Relaxed surfaces of GaNbP2SO12 (Cc)

Miller indices refer to the conventional cell with roughly a = 15.0 Å, b = 8.6 Å, c = 9.0 Å, beta = 123.8°. A slab's termination, or an adsorbate's site, needn't be the most stable one. Unless it was free, the lattice is the bulk crystal's, which may come from another functional.

A (11-1) slab (4 Ga, 4 Nb, 48 O, 8 P and 4 S atoms), relaxed in r2SCAN with the first 27 atoms held:
68
Lattice="8.5437 0 0 -0.0646 8.7808 0 0 0 27.0219" pbc="T T F"
O 0.077 2.208 11.288
O 7.747 4.801 11.289
O 6.24 6.615 11.336
Nb 1.047 3.837 11.675
Nb 5.21 8.302 11.785
O 4.246 1.126 11.99
O 1.761 5.627 12.024
O 2.696 3.01 12.072
P 4.234 2.682 12.15
P 2.089 7.149 12.162
O 3.66 7.233 12.231
O 1.488 7.705 13.414
O 4.744 3.072 13.489
O 5.917 8.383 13.533
O 0.422 3.748 13.601
O 6.881 4.299 14.659
S 8.326 4.364 14.81
P 6.647 0.118 14.864
O 0.19 5.745 14.932
O 7.988 8.424 14.917
O 6.496 1.604 14.965
Ga 5.384 3.153 15.287
Ga 1.096 7.528 15.264
O 4.335 4.721 15.505
O 2.741 6.616 15.54
O 2.01 0.518 15.565
O 3.83 1.996 15.884
O 1.663 4.204 7.4
O 4.912 0.048 7.562
O 2.644 0.128 8.464
P 2.293 4.78 8.588
S 4.098 0.373 8.673
O 3.797 4.494 8.804
O 2.079 6.294 8.824
O 4.17 1.808 9.091
O 0.057 0.564 9.317
Ga 5.221 3.404 9.32
Ga 1.207 7.861 9.279
O 6.916 2.436 9.386
O 6.272 5.128 9.396
O 8.05 6.675 9.742
O 1.561 4.11 9.923
O 4.458 8.327 9.899
P 7.733 1.445 10.198
S 7.102 5.798 10.391
O 1.62 8.024 11.042
O 6.79 0.566 11.089
O 5.017 3.445 11.138
O 5.709 8.117 15.928
O 0.242 3.483 15.955
P 3.462 5.584 16.369
S 2.879 1.141 16.558
O 5.979 3.205 17.114
O 0.62 7.405 17.141
O 2.455 4.69 17.197
O 3.55 0.144 17.436
O 2.036 1.965 17.508
O 4.309 6.34 17.477
Nb 5.366 7.962 17.717
Nb 0.894 3.635 17.755
O 6.093 0.909 18.175
O 0.047 5.232 18.248
O 6.93 7.075 18.226
P 6.37 2.492 18.392
O 8 2.568 18.377
P -0.011 6.851 18.389
O 5.826 2.937 19.667
O 0.454 7.268 19.703

A (010) slab (6 Ga, 6 Nb, 72 O, 12 P and 6 S atoms), relaxed in r2SCAN with the first 44 atoms held:
102
Lattice="8.8351 0 0 -0.4654 12.1976 0 0 0 28.9741" pbc="T T F"
O 7.454 6.323 11.731
O 5.956 8.343 11.725
O 0.709 11.769 11.666
O 3.903 3.097 11.787
P 2.251 7.258 12.1
P 6.669 7.258 12.598
O 8.321 3.097 12.91
O 3.037 6.323 12.967
O 1.539 8.343 12.973
O 5.127 11.769 13.032
P 0.994 11.763 13.135
S 3.7 3.091 13.273
O 2.462 11.581 13.405
O 2.244 3.291 13.453
O 5.694 6.586 13.493
O 7.649 8.13 13.47
O 0.915 0.868 13.806
O 4.142 1.829 13.824
O 0.22 10.58 13.831
O 4.478 4.171 13.857
Nb 0.333 8.738 14.411
Ga 4.172 6.025 14.503
Ga 3.939 12.124 14.471
Nb 0.566 2.639 14.563
O 0.453 4.482 15.144
O 4.246 10.27 15.118
O 0.682 6.966 15.168
O 3.91 7.928 15.15
O 5.926 0.487 15.481
O 7.882 2.031 15.504
O 2.011 9.39 15.521
O 2.695 5.482 15.569
S 3.467 9.189 15.701
P 1.226 5.664 15.839
O 5.359 5.671 15.943
O 3.269 0.225 16.007
O 1.771 2.244 16.001
O 8.088 9.195 16.064
P 6.901 1.16 16.376
P 2.484 1.16 16.874
O 7.687 0.225 17.243
O 6.189 2.244 17.249
O 3.671 9.195 17.187
O 0.942 5.671 17.308
O 5.29 5.652 7.402
O 8.008 8.656 7.468
O 5.42 1.937 8.403
O 0.707 3.28 8.623
P 5.747 5.59 8.78
S 7.824 9.06 8.806
O 7.271 5.643 9.026
O 0.749 0.739 9.07
O 6.352 9.31 9.136
O -0.333 10.363 9.113
P 1.275 2.157 9.345
O 2.801 2.127 9.506
O 5.149 6.932 9.573
O 5.134 4.432 9.653
Nb 4.734 2.504 9.835
O 8.355 8.123 9.84
Ga 8.501 6.225 10.251
Nb 4.839 8.632 10.293
Ga 8.351 11.804 10.268
O 7.127 2.794 10.847
O 4.649 10.523 10.849
O 5.058 0.82 10.897
O 0.672 2.187 11.024
O 0.101 4.463 11.02
O 1.318 6.628 11.105
O 3.24 8.126 11.213
O 6.775 11.805 11.157
S 8.39 3.182 11.399
P 5.275 11.808 11.522
P 5.508 5.709 17.452
S 8.157 9.28 17.575
O 3.472 2.027 17.761
O 7.007 5.706 17.817
O 1.551 0.529 17.869
O 0.44 8.286 17.951
O -0.132 10.562 17.954
O 4.881 4.424 18.125
O 4.825 6.919 18.077
O 6.895 8.892 18.127
Ga 8.733 0.126 18.723
Nb 5.072 2.533 18.681
Ga 8.584 5.705 18.707
O 8.588 2.025 19.134
Nb 4.501 8.603 19.139
O 4.902 10.531 19.321
O 5.382 0.833 19.401
O 2.568 8.226 19.468
P 1.042 8.256 19.629
O 6.584 3.211 19.838
O -0.101 4.265 19.861
O 0.516 6.838 19.904
O 7.039 11.742 19.948
S 8.057 2.961 20.168
P 5.514 11.689 20.195
O 0.474 9.379 20.351
O 5.187 8.036 20.571
O 8.241 2.557 21.506
O 5.057 11.751 21.572

A (100) slab (4 Ga, 4 Nb, 48 O, 8 P and 4 S atoms), relaxed in r2SCAN with the first 24 atoms held:
68
Lattice="8.5526 0 0 0 8.8351 0 0 0 26.9776" pbc="T T F"
O 3.132 2.909 11.384
O 5.42 7.326 11.384
O 4.894 1.148 11.647
O 3.658 5.566 11.647
Ga 6.43 0.013 11.945
Ga 2.122 4.43 11.945
P 7.766 2.959 12.306
O 0.683 3.243 12.3
P 0.786 7.376 12.306
O 7.87 7.661 12.3
O 7.496 1.49 12.489
O 1.056 5.908 12.489
O 7.071 3.732 13.489
O 1.482 8.15 13.489
O 2.769 4.124 13.8
O 5.784 8.542 13.8
O 5.38 1.941 14.679
O 3.172 6.359 14.679
O 3.715 0.282 14.874
S 5.201 0.485 14.88
O 4.838 4.699 14.874
S 3.352 4.903 14.88
Nb 6.491 3.619 15.331
Nb 2.062 8.037 15.331
O 2.649 8.436 7.392
O 7.039 0.081 7.597
O 1.5 4.548 7.608
O 7.344 2.267 8.619
S 7.557 0.724 8.746
S 0.922 5.155 8.749
O 0.95 6.635 8.749
O 7.928 4.886 8.753
O 0.479 0.63 8.898
Nb 2.202 8.303 9.013
Nb 6.414 3.84 9.357
O 3.65 7.048 9.585
O 4.931 2.695 9.669
O 3.181 0.987 9.792
O 5.397 5.368 9.831
O 6.92 0.337 10.009
O 1.389 4.626 10.034
P 4 1.907 10.684
P 4.488 6.386 10.671
O 7.078 3.592 11.084
O 1.499 7.974 11.132
O 7.951 2.354 15.776
O 0.681 6.882 15.971
O 1.244 0.747 16.099
O 7.509 5.109 16.099
O 5.731 8.799 16.144
O 2.806 4.509 16.174
P 0.253 1.69 16.877
O 5.654 3.196 16.992
P 8.332 6.086 16.997
O 3.091 7.606 17.183
O 1.025 2.7 17.666
O 7.409 7.054 17.695
O 7.991 0.835 17.82
Ga 2.207 4.102 17.919
O 0.726 5.345 17.928
Ga 6.399 8.73 17.907
P 3.814 6.888 18.258
O 3.561 2.955 18.382
P 5.112 2.786 18.472
O 5.322 1.244 18.571
O 5.094 7.435 18.747
O 3.269 5.638 18.817
O 5.803 3.615 19.46

A (31-1) slab (6 Ga, 6 Nb, 72 O, 12 P and 6 S atoms), relaxed in r2SCAN with the first 49 atoms held:
102
Lattice="8.781 0 0 0.5138 12.2858 0 0 0 29.3209" pbc="T T F"
O 5.329 1.655 11.748
O 2.486 5.211 11.662
O 0.668 10.472 11.807
S 3.979 9.459 11.894
O 2.981 8.578 12.543
P 8.413 9.648 12.521
O 0.764 1.492 12.742
O 6.602 4.949 12.798
O 4.821 10.125 12.862
S 2.54 5.055 13.106
P 4.99 1.572 13.284
O 3.435 1.732 13.285
O 0.382 8.576 13.398
O 7.542 10.502 13.388
O 3.918 4.932 13.524
O 1.717 3.917 13.576
O 1.92 6.262 13.746
O 5.377 0.231 13.791
O 5.634 2.713 14.009
Nb 1.821 1.933 14.302
Ga 5.694 4.596 14.441
Nb 2.004 8.186 14.378
Ga 5.966 10.717 14.426
O 5.868 6.445 14.841
O 2.217 10.045 14.797
O 1.898 0.183 15.004
O 6.08 8.907 14.998
O 3.789 7.835 15.104
O 0.127 2.378 15.321
O 7.459 4.293 15.304
P 5.308 7.695 15.442
O 4.41 11.034 15.528
P 2.922 11.135 15.668
O 2.868 2.668 15.785
O 7.102 11.339 15.933
O 1.164 7.783 16.019
O 4.77 4.315 16.079
S 8.081 3.301 16.165
O 7.083 2.42 16.815
P 3.734 3.49 16.793
O 5.381 7.62 17.014
O 8.923 3.967 17.133
O 2.437 11.077 17.07
S 7.156 11.183 17.378
P 0.825 7.699 17.555
O 8.051 7.86 17.556
O 4.484 2.418 17.67
O 2.864 4.344 17.659
O 8.534 11.06 17.796
O 7.581 11.741 7.557
O 5.579 7.832 8.462
O 5.568 1.927 8.742
S 7.828 11.199 8.841
O 0.523 10.77 8.931
O 8.292 7.365 9.028
O 7.012 10 9.15
O 1.445 5.737 9.181
P 0.941 7.157 9.348
O 1.856 8.23 9.713
Nb 6.448 8.095 9.894
O 7.589 12.175 9.971
Nb 6.402 1.892 10.211
Ga 1.621 10.91 10.403
O 1.486 0.41 10.548
O 6.428 3.866 10.496
Ga 1.197 4.46 10.55
O 8.385 2.108 10.572
O 6.356 6.319 10.703
O 1.886 2.812 10.804
O 4.791 8.609 10.994
O 3.335 10.459 10.99
P 0.921 1.655 11.184
O 8.469 5.155 11.191
P 6.927 5.045 11.354
O 7.639 8.82 11.493
O 6.353 10.021 17.823
O 6.036 0.094 18.025
O 1.343 6.38 18.026
O 1.514 8.819 18.268
Ga 1.211 4.613 18.559
Nb 6.367 8.021 18.633
Ga 1.685 10.609 18.77
Nb 5.983 2.013 18.862
O 6.568 3.846 19.133
O 1.416 0.267 19.159
P 0.686 1.526 19.343
O 1.481 2.772 19.319
O 6.644 6.29 19.262
O 8.004 1.523 19.499
O 4.851 8.496 19.617
O 3.399 10.422 19.56
O 8.711 4.942 19.821
P 7.18 4.973 20.053
O 7.603 8.812 20.078
O 5.224 1.643 20.316
O 0.631 10.531 20.379
S 3.907 9.422 20.569
O 2.873 8.554 21.031
P 8.459 9.584 21.042
O 6.745 4.98 21.438
O 4.817 10.034 21.473
O 8.339 9.456 22.473
